Relaxed structures from a DFT study of As on Ge's site at the 90° Shockley partial in Ge (Fd-3m)

They can include metastable forms and reference structures, such as a clean host or a free molecule. Learned potentials proposed many of the starting structures, and made any amorphous part.

The defect in the dipole's cell (AsGe575, charge +1), relaxed in r2SCAN:
576
Lattice="19.6782 -19.7375 0.0104 21.9969 19.7375 -0.0297 0 0 16.0607" pbc="T T T"
Ge 20.508 -16.854 0.016
Ge 22.789 -16.016 0.015
Ge 15.734 -13.564 0.013
Ge 22.696 -13.558 0.01
Ge 18.054 -12.737 0.015
Ge 24.975 -12.693 0.007
Ge 11.009 -10.295 0.017
Ge 18.021 -10.269 0.01
Ge 24.946 -10.251 0.003
Ge 20.343 -9.45 0.008
Ge 20.373 -6.987 0.008
Ge 27.263 -6.996 -0.007
Ge 15.732 -6.159 0.003
Ge 22.698 -6.164 0.003
Ge 29.572 -6.199 0.014
Ge 8.614 -6.144 0.01
Ge 29.592 -3.755 0.022
Ge 8.53 -3.668 -0.001
Ge 15.834 -3.689 0.003
Ge 22.802 -3.702 0.003
Ge 3.833 -2.878 0.021
Ge 18.207 -2.878 0.002
Ge 25.134 -2.877 -0.007
Ge 18.521 -0.425 0.009
Ge 1.134 0.417 0.031
Ge 20.855 0.419 -0.011
Ge 35.518 2.83 0.015
Ge 7.674 2.919 -0.004
Ge 21.151 2.872 0
Ge 14.357 3.02 0.016
Ge 30.616 3.586 0.036
Ge 23.498 3.703 -0.001
Ge 37.83 3.706 -0.004
Ge 16.66 3.766 0.003
Ge 30.649 6.09 0.014
Ge 16.72 6.202 0.005
Ge 23.608 6.164 -0.002
Ge 32.997 6.936 -0.011
Ge 19.025 7.008 -0.002
Ge 25.95 6.974 0
Ge 25.983 9.443 -0.002
Ge 12.158 9.458 -0.015
Ge 19.047 9.456 0.001
Ge 14.458 10.253 0.022
Ge 21.352 10.279 -0.008
Ge 28.316 10.259 0.009
Ge 21.319 12.735 -0.011
Ge 28.292 12.738 -0.004
Ge 16.717 13.51 -0.011
Ge 23.623 13.562 -0.011
Ge 23.528 16.022 -0.013
Ge 18.908 16.824 -0.014
Ge 31.913 -3.013 0.138
Ge 3.499 -0.414 0.082
Ge 7.951 0.45 0.072
Ge 14.431 12.686 0.054
Ge 13.926 0.643 0.275
Ge 32.398 -0.653 0.634
Ge 11.606 0.65 1.304
As 34.764 -0.619 1.736
Ge 11.043 3.002 1.841
Ge 12.199 -6.082 1.944
Ge 12.235 -3.576 1.875
Ge 24.339 0.408 1.935
Ge 8.718 7.069 1.937
Ge 17.054 -16.848 2.022
Ge 19.348 -16.011 2.025
Ge 19.238 -13.554 2.019
Ge 26.126 -13.525 1.999
Ge 14.507 -12.793 2.02
Ge 21.54 -12.73 2.016
Ge 14.503 -10.295 2.011
Ge 21.503 -10.273 2.012
Ge 28.377 -10.246 1.982
Ge 16.842 -9.463 2.02
Ge 30.692 -9.493 2.001
Ge 9.839 -9.437 2.026
Ge 23.806 -9.439 2.012
Ge 30.682 -7.073 2.008
Ge 16.875 -6.982 2.022
Ge 23.832 -6.987 2.01
Ge 9.846 -6.926 2.013
Ge 19.22 -6.169 2.017
Ge 26.142 -6.17 2.003
Ge 5.037 -3.689 2.035
Ge 19.326 -3.702 2.02
Ge 26.231 -3.716 2.004
Ge 35.213 -3.04 1.998
Ge 21.675 -2.874 2.008
Ge 28.546 -2.915 2.043
Ge 7.358 -2.827 2.044
Ge 14.679 -2.815 1.987
Ge 28.812 -0.454 1.956
Ge 21.966 -0.419 1.989
Ge 17.492 0.425 2.038
Ge 39.388 0.429 1.985
Ge 4.267 2.888 2.016
Ge 17.718 2.882 2.015
Ge 24.656 2.861 1.993
Ge 34.162 3.54 2.002
Ge 27.05 3.647 1.988
Ge 20.039 3.707 2.01
Ge 6.511 3.77 1.981
Ge 13.272 3.899 1.997
Ge 27.127 6.128 1.996
Ge 34.16 6.063 1.994
Ge 20.145 6.164 2.006
Ge 13.299 6.304 2.01
Ge 29.489 6.922 2.037
Ge 15.608 7.035 2.013
Ge 22.465 6.995 2.004
Ge 29.508 9.427 2.015
Ge 15.611 9.462 2.025
Ge 22.5 9.456 2.004
Ge 17.902 10.281 2.008
Ge 24.822 10.279 2.002
Ge 17.868 12.726 2.006
Ge 24.798 12.745 2.001
Ge 20.158 13.546 2
Ge 27.118 13.579 2.003
Ge 20.064 15.994 1.991
Ge 22.339 16.844 1.993
Ge 22.031 19.307 2.003
Ge 32.973 -6.28 2.1
Ge 15.178 -0.384 2.085
Ge 4.672 0.436 2.089
Ge 31.707 2.769 2.114
Ge 32.935 -3.85 2.167
Ge 7.086 -0.355 2.197
Ge 31.107 0.363 2.435
Ge 11.741 -0.356 3.608
Ge 11.132 -2.764 3.911
Ge 38.227 -0.454 3.935
Ge 27.668 0.383 3.936
Ge 35.828 0.367 3.875
Ge 9.888 3.855 3.862
Ge 9.873 6.278 3.921
Ge 20.517 -16.849 4.033
Ge 22.795 -16.008 4.033
Ge 15.728 -13.581 4.022
Ge 22.692 -13.558 4.024
Ge 18.051 -12.75 4.024
Ge 24.98 -12.727 4.017
Ge 11.007 -10.301 4.029
Ge 18.021 -10.283 4.022
Ge 24.938 -10.284 4.015
Ge 20.344 -9.46 4.02
Ge 27.231 -9.467 3.997
Ge 13.336 -9.428 4.01
Ge 20.375 -6.998 4.019
Ge 27.231 -7.04 4.009
Ge 13.352 -6.922 3.986
Ge 29.541 -6.311 4.013
Ge 22.696 -6.166 4.016
Ge 8.684 -6.056 4.032
Ge 15.714 -6.13 4.027
Ge 29.563 -3.906 4.027
Ge 22.799 -3.709 4.012
Ge 15.789 -3.648 4.034
Ge 8.672 -3.534 4.024
Ge 3.804 -2.888 4.032
Ge 18.184 -2.862 4.029
Ge 25.122 -2.884 4.007
Ge 3.48 -0.424 4.039
Ge 25.351 -0.427 3.981
Ge 1.155 0.427 4.014
Ge 20.874 0.418 4.032
Ge 28.16 2.815 4.035
Ge 35.487 2.839 3.973
Ge 14.293 2.909 3.981
Ge 21.164 2.873 4.013
Ge 7.622 3.018 4.015
Ge 16.605 3.713 4.018
Ge 23.513 3.7 4.002
Ge 37.819 3.685 3.99
Ge 16.698 6.166 4.019
Ge 23.621 6.167 4.005
Ge 32.996 6.926 4.014
Ge 19.007 6.985 4.012
Ge 25.966 6.98 4.001
Ge 12.16 7.073 4.014
Ge 19.037 9.437 4.01
Ge 12.152 9.492 4.021
Ge 26.002 9.46 4.004
Ge 14.466 10.246 4.039
Ge 21.341 10.268 4.012
Ge 28.341 10.294 4.013
Ge 21.31 12.724 4.01
Ge 28.34 12.791 4.006
Ge 16.715 13.533 4.017
Ge 23.612 13.551 4.006
Ge 23.509 16.008 4.001
Ge 18.92 16.836 3.999
Ge 36.341 -3.752 4.053
Ge 18.501 -0.409 4.086
Ge 14.035 0.447 4.064
Ge 30.643 6.084 4.08
Ge 14.449 12.669 4.075
Ge 31.789 -3.005 4.192
Ge 30.604 3.579 4.151
Ge 8.049 0.629 4.301
Ge 31.232 -0.657 4.732
Ge 10.36 0.64 5.343
Ge 28.91 -0.646 5.751
Ge 10.921 2.982 5.87
Ge 17.022 -16.859 6.037
Ge 19.326 -16.025 6.038
Ge 19.226 -13.565 6.036
Ge 26.123 -13.51 6.039
Ge 14.554 -12.74 6.03
Ge 21.531 -12.741 6.033
Ge 14.528 -10.261 6.015
Ge 21.492 -10.284 6.031
Ge 28.383 -10.259 6
Ge 23.796 -9.458 6.022
Ge 30.683 -9.464 6.037
Ge 9.838 -9.444 6.038
Ge 16.861 -9.446 6.027
Ge 16.891 -6.976 6.023
Ge 23.814 -7.01 6.024
Ge 30.676 -7.043 6.045
Ge 9.845 -6.938 6.035
Ge 19.233 -6.166 6.025
Ge 26.12 -6.206 6.017
Ge 12.193 -6.09 6.011
Ge 26.177 -3.77 6.019
Ge 5.019 -3.711 6.029
Ge 19.342 -3.704 6.023
Ge 12.222 -3.587 5.986
Ge 28.48 -3.025 6.008
Ge 21.689 -2.873 6.021
Ge 35.165 -2.924 6.037
Ge 7.32 -2.823 6.021
Ge 34.88 -0.462 5.958
Ge 21.986 -0.42 6.032
Ge 24.322 0.424 6.012
Ge 39.36 0.417 5.957
Ge 4.272 2.9 6.03
Ge 17.705 2.875 6.027
Ge 24.633 2.876 6.021
Ge 13.232 3.743 5.997
Ge 20.036 3.7 6.018
Ge 27.005 3.687 6.021
Ge 34.312 3.663 6.03
Ge 6.522 3.793 6.044
Ge 34.232 6.142 6.013
Ge 13.266 6.189 6.005
Ge 20.142 6.162 6.019
Ge 27.109 6.157 6.021
Ge 8.732 7.046 5.956
Ge 15.573 6.991 6.027
Ge 22.467 6.984 6.015
Ge 15.593 9.432 6.043
Ge 22.5 9.445 6.016
Ge 29.498 9.452 6.03
Ge 17.893 10.252 6.016
Ge 24.822 10.265 6.014
Ge 17.869 12.698 6.013
Ge 24.792 12.731 6.011
Ge 20.152 13.553 6.014
Ge 27.11 13.56 6.012
Ge 20.067 16.009 6.018
Ge 22.347 16.85 6.01
Ge 22.047 19.316 5.984
Ge 32.975 -6.272 6.089
Ge 32.95 -3.852 6.144
Ge 14.634 -2.814 6.068
Ge 6.805 -0.385 6.131
Ge 4.502 0.433 6.071
Ge 17.321 0.43 6.095
Ge 31.987 2.805 6.139
Ge 29.463 6.964 6.054
Ge 14.895 -0.346 6.203
Ge 32.607 0.393 6.437
Ge 10.228 -0.39 7.622
Ge 10.853 -2.802 7.917
Ge 27.943 0.346 7.852
Ge 36.043 0.387 7.927
Ge 9.889 3.841 7.912
Ge 20.507 -16.853 8.048
Ge 22.788 -16.016 8.046
Ge 15.737 -13.561 8.044
Ge 22.696 -13.559 8.041
Ge 18.056 -12.734 8.045
Ge 24.974 -12.693 8.037
Ge 11.01 -10.297 8.046
Ge 18.022 -10.267 8.041
Ge 24.946 -10.251 8.034
Ge 13.346 -9.454 8.025
Ge 20.344 -9.449 8.038
Ge 27.248 -9.435 8.008
Ge 13.379 -6.965 8.001
Ge 20.374 -6.986 8.038
Ge 27.266 -6.995 8.024
Ge 15.733 -6.158 8.033
Ge 22.698 -6.163 8.034
Ge 29.573 -6.195 8.047
Ge 8.614 -6.145 8.041
Ge 36.327 -3.798 8.014
Ge 8.53 -3.668 8.03
Ge 15.835 -3.688 8.033
Ge 22.802 -3.701 8.034
Ge 18.207 -2.877 8.032
Ge 25.134 -2.877 8.025
Ge 18.523 -0.425 8.039
Ge 25.518 -0.433 7.958
Ge 38.343 -0.438 7.99
Ge 20.857 0.42 8.018
Ge 28.206 2.813 7.986
Ge 35.529 2.823 8.037
Ge 7.673 2.918 8.027
Ge 21.151 2.873 8.031
Ge 14.357 3.021 8.046
Ge 23.498 3.703 8.029
Ge 37.83 3.711 8.029
Ge 16.66 3.767 8.032
Ge 30.65 6.09 8.044
Ge 16.72 6.203 8.035
Ge 23.608 6.164 8.029
Ge 9.864 6.263 7.965
Ge 32.999 6.934 8.02
Ge 12.163 7.036 8.008
Ge 19.024 7.01 8.027
Ge 25.95 6.974 8.031
Ge 25.983 9.443 8.028
Ge 12.158 9.456 8.016
Ge 19.046 9.458 8.029
Ge 21.351 10.28 8.023
Ge 28.316 10.259 8.04
Ge 21.318 12.737 8.022
Ge 28.291 12.738 8.027
Ge 16.719 13.506 8.014
Ge 23.622 13.563 8.02
Ge 23.528 16.023 8.02
Ge 18.898 16.833 8.016
Ge 29.606 -3.749 8.055
Ge 3.833 -2.877 8.053
Ge 3.496 -0.414 8.114
Ge 1.13 0.418 8.067
Ge 7.949 0.45 8.104
Ge 30.617 3.587 8.07
Ge 14.457 10.253 8.052
Ge 14.432 12.685 8.086
Ge 31.916 -2.987 8.183
Ge 13.926 0.643 8.304
Ge 32.482 -0.647 8.711
Ge 11.606 0.649 9.335
Ge 34.79 -0.632 9.753
Ge 12.235 -3.577 9.906
Ge 11.043 3.002 9.871
Ge 19.237 -13.555 10.05
Ge 26.124 -13.527 10.03
Ge 14.506 -12.793 10.05
Ge 21.539 -12.73 10.046
Ge 14.503 -10.296 10.042
Ge 21.503 -10.273 10.042
Ge 28.375 -10.25 10.012
Ge 30.688 -9.498 10.031
Ge 23.806 -9.439 10.043
Ge 30.68 -7.079 10.037
Ge 23.832 -6.988 10.041
Ge 9.846 -6.928 10.043
Ge 19.22 -6.169 10.048
Ge 26.142 -6.17 10.032
Ge 12.199 -6.082 9.974
Ge 26.232 -3.717 10.034
Ge 35.219 -3.02 10.037
Ge 21.675 -2.874 10.039
Ge 14.68 -2.815 10.018
Ge 28.803 -0.451 9.99
Ge 21.966 -0.419 10.02
Ge 24.338 0.408 9.967
Ge 39.369 0.423 10.02
Ge 4.264 2.887 10.047
Ge 17.718 2.883 10.045
Ge 24.656 2.861 10.024
Ge 34.171 3.533 10.031
Ge 27.05 3.647 10.019
Ge 20.039 3.709 10.04
Ge 6.509 3.769 10.011
Ge 13.272 3.898 10.027
Ge 27.127 6.128 10.027
Ge 34.161 6.055 10.023
Ge 20.144 6.167 10.036
Ge 13.298 6.303 10.04
Ge 15.608 7.034 10.043
Ge 22.464 6.995 10.035
Ge 8.715 7.066 9.967
Ge 29.508 9.426 10.045
Ge 22.499 9.456 10.034
Ge 17.903 10.28 10.038
Ge 24.821 10.279 10.033
Ge 17.867 12.723 10.035
Ge 24.797 12.746 10.032
Ge 20.154 13.553 10.03
Ge 27.117 13.579 10.034
Ge 20.056 16.003 10.022
Ge 22.333 16.846 10.024
Ge 22.016 19.308 10.035
Ge 17.049 -16.851 10.054
Ge 19.343 -16.012 10.056
Ge 16.842 -9.462 10.051
Ge 9.84 -9.439 10.056
Ge 16.876 -6.982 10.053
Ge 32.967 -6.286 10.13
Ge 5.035 -3.689 10.067
Ge 19.326 -3.701 10.051
Ge 28.544 -2.913 10.07
Ge 7.357 -2.827 10.075
Ge 15.179 -0.384 10.115
Ge 4.666 0.435 10.123
Ge 17.493 0.426 10.068
Ge 31.711 2.764 10.143
Ge 29.489 6.922 10.068
Ge 15.611 9.46 10.054
Ge 32.955 -3.863 10.187
Ge 7.082 -0.356 10.229
Ge 31.096 0.357 10.439
Ge 11.742 -0.356 11.638
Ge 11.132 -2.765 11.941
Ge 35.766 0.357 11.857
Ge 9.887 3.854 11.892
Ge 24.978 -12.728 12.048
Ge 24.937 -10.285 12.045
Ge 27.23 -9.468 12.027
Ge 13.336 -9.428 12.04
Ge 20.375 -6.998 12.049
Ge 27.23 -7.041 12.038
Ge 13.352 -6.923 12.017
Ge 29.54 -6.311 12.04
Ge 22.695 -6.167 12.046
Ge 22.798 -3.709 12.042
Ge 25.12 -2.885 12.036
Ge 25.346 -0.428 12.014
Ge 38.176 -0.442 11.968
Ge 1.142 0.425 12.047
Ge 27.66 0.382 11.967
Ge 35.49 2.827 12.01
Ge 14.293 2.909 12.012
Ge 21.163 2.874 12.044
Ge 7.621 3.017 12.045
Ge 16.605 3.713 12.048
Ge 23.513 3.7 12.032
Ge 37.811 3.688 12.02
Ge 16.697 6.166 12.05
Ge 23.621 6.167 12.036
Ge 9.872 6.277 11.951
Ge 32.998 6.923 12.042
Ge 19.006 6.986 12.043
Ge 25.966 6.98 12.032
Ge 12.159 7.07 12.044
Ge 19.035 9.438 12.042
Ge 26.002 9.459 12.034
Ge 21.34 10.269 12.042
Ge 28.341 10.294 12.044
Ge 21.308 12.726 12.038
Ge 28.34 12.791 12.036
Ge 23.609 13.552 12.037
Ge 23.505 16.009 12.03
Ge 18.904 16.845 12.027
Ge 20.513 -16.85 12.064
Ge 22.792 -16.009 12.064
Ge 15.729 -13.581 12.052
Ge 22.691 -13.559 12.055
Ge 18.05 -12.749 12.054
Ge 11.008 -10.303 12.06
Ge 18.022 -10.282 12.052
Ge 20.344 -9.46 12.05
Ge 8.684 -6.057 12.062
Ge 15.714 -6.13 12.058
Ge 29.566 -3.907 12.052
Ge 36.339 -3.776 12.064
Ge 15.789 -3.648 12.065
Ge 8.672 -3.534 12.055
Ge 3.801 -2.888 12.063
Ge 18.183 -2.862 12.059
Ge 3.471 -0.424 12.072
Ge 18.501 -0.409 12.116
Ge 14.036 0.447 12.094
Ge 20.873 0.418 12.063
Ge 28.159 2.813 12.066
Ge 30.643 6.082 12.111
Ge 12.151 9.488 12.05
Ge 14.465 10.24 12.069
Ge 14.449 12.661 12.101
Ge 16.717 13.52 12.053
Ge 31.795 -3.011 12.205
Ge 30.602 3.577 12.174
Ge 8.049 0.628 12.331
Ge 31.23 -0.661 12.738
Ge 10.36 0.64 13.372
Ge 28.914 -0.646 13.777
Ge 10.921 2.982 13.901
Ge 14.528 -10.261 14.045
Ge 28.383 -10.26 14.03
Ge 26.119 -6.206 14.046
Ge 12.193 -6.091 14.041
Ge 26.176 -3.771 14.048
Ge 12.222 -3.587 14.016
Ge 28.479 -3.024 14.03
Ge 35.165 -2.931 14.045
Ge 34.886 -0.466 13.979
Ge 24.318 0.424 14.044
Ge 39.337 0.411 13.979
Ge 13.232 3.743 14.028
Ge 20.036 3.7 14.049
Ge 34.232 6.143 14.046
Ge 13.266 6.188 14.036
Ge 20.142 6.161 14.05
Ge 8.732 7.045 13.986
Ge 22.467 6.983 14.045
Ge 22.5 9.445 14.045
Ge 24.822 10.264 14.044
Ge 17.869 12.695 14.047
Ge 24.792 12.731 14.04
Ge 20.15 13.552 14.044
Ge 27.11 13.56 14.042
Ge 20.064 16.009 14.035
Ge 22.343 16.85 14.041
Ge 22.031 19.316 14.021
Ge 17.018 -16.862 14.063
Ge 19.323 -16.027 14.069
Ge 19.224 -13.567 14.066
Ge 26.123 -13.511 14.069
Ge 14.554 -12.74 14.058
Ge 21.529 -12.742 14.064
Ge 21.491 -10.285 14.061
Ge 23.795 -9.459 14.053
Ge 30.682 -9.466 14.066
Ge 9.838 -9.444 14.068
Ge 16.861 -9.446 14.057
Ge 16.891 -6.977 14.053
Ge 23.813 -7.011 14.055
Ge 30.675 -7.046 14.072
Ge 9.845 -6.938 14.065
Ge 32.975 -6.279 14.113
Ge 19.232 -6.166 14.055
Ge 5.018 -3.712 14.059
Ge 19.341 -3.705 14.054
Ge 21.688 -2.873 14.052
Ge 7.32 -2.823 14.051
Ge 14.634 -2.814 14.098
Ge 21.984 -0.421 14.064
Ge 4.502 0.433 14.099
Ge 17.321 0.43 14.126
Ge 4.272 2.9 14.06
Ge 17.704 2.875 14.058
Ge 24.632 2.876 14.052
Ge 27.005 3.687 14.05
Ge 34.313 3.664 14.054
Ge 6.521 3.793 14.074
Ge 27.109 6.156 14.052
Ge 15.573 6.989 14.059
Ge 29.463 6.963 14.083
Ge 15.593 9.43 14.074
Ge 29.498 9.452 14.06
Ge 17.893 10.25 14.052
Ge 32.951 -3.859 14.158
Ge 6.805 -0.385 14.161
Ge 14.895 -0.346 14.233
Ge 31.987 2.811 14.164
Ge 32.614 0.398 14.435
Ge 10.229 -0.389 15.651
Ge 10.853 -2.802 15.947
Ge 27.947 0.344 15.88
Ge 36.045 0.385 15.946
Ge 9.89 3.842 15.942
Ge 27.248 -9.435 16.038
Ge 13.378 -6.965 16.032
Ge 36.331 -3.787 16.023
Ge 38.35 -0.452 16.035
Ge 25.519 -0.433 15.987
Ge 28.205 2.812 16.016
Ge 9.865 6.264 15.996
Ge 12.164 7.037 16.039
Ge 13.346 -9.454 16.055
